Relaxed point defects in Rh7Ir3 (C2/m)

Each is one defect in a periodic cell, named by the atoms that it adds and removes. Nearby atoms may have rearranged, and its site needn't be the most stable one. Unless it was free, the lattice is the bulk crystal's, which may come from another functional.

Sn in place of one Ir atom (Ir17Rh42Sn), relaxed in PBEsol:
60
Lattice="5.7939 -5.6886 5.2634 11.5877 0 10.5268 -2.0915 0 10.527" pbc="T T T"
Ir 3.15 -1.889 4.728
Rh 4.205 -3.756 6.296
Rh 6.867 -3.756 6.824
Rh 2.644 -1.888 7.369
Sn 5.275 -5.686 7.897
Ir 5.275 -1.891 7.897
Rh 7.954 -5.686 8.434
Rh 7.906 -1.888 8.424
Rh 3.683 -3.756 8.97
Rh 6.345 -3.757 9.498
Ir 8.944 -3.795 9.992
Ir 2.098 -1.881 10.005
Rh 4.748 -1.888 10.533
Rh 4.743 -5.686 10.578
Ir 7.393 -5.686 11.05
Ir 7.4 -1.889 11.065
Rh 10.01 -5.687 11.575
Rh 3.171 -3.786 11.58
Rh 9.999 -1.927 11.559
Rh 12.635 -5.686 12.103
Rh 5.795 -3.785 12.104
Rh 12.661 -1.928 12.087
Rh 8.439 -3.796 12.633
Rh 1.603 -1.897 12.635
Ir 4.229 -5.686 13.16
Ir 11.069 -3.793 13.16
Ir 4.229 -1.899 13.16
Rh 6.849 -5.686 13.68
Rh 13.699 -3.796 13.687
Rh 6.855 -1.897 13.685
Rh 9.503 -5.686 14.217
Rh 2.664 -3.785 14.217
Rh 9.478 -1.928 14.233
Rh 12.128 -5.687 14.744
Rh 5.288 -3.786 14.74
Rh 12.139 -1.927 14.761
Ir 14.746 -5.686 15.27
Ir 7.892 -3.803 15.269
Rh 3.716 -5.686 15.742
Rh 10.542 -3.796 15.796
Rh 3.71 -1.888 15.787
Ir 6.355 -5.686 16.321
Ir 13.194 -3.795 16.328
Ir 6.361 -1.881 16.315
Rh 8.965 -1.898 16.844
Rh 8.966 -5.686 16.851
Rh 11.575 -5.686 17.367
Rh 11.589 -1.899 17.367
Rh 14.184 -5.686 17.887
Rh 7.398 -3.787 17.899
Ir 10.023 -3.785 18.423
Rh 12.649 -3.787 18.948
Rh 8.472 -5.687 19.48
Rh 8.458 -1.899 19.48
Rh 11.08 -5.686 19.996
Rh 11.082 -1.898 20.003
Ir 13.692 -5.686 20.526
Rh 9.504 -3.796 21.051
Ir 12.154 -3.803 21.578
Rh 13.197 -5.686 23.167
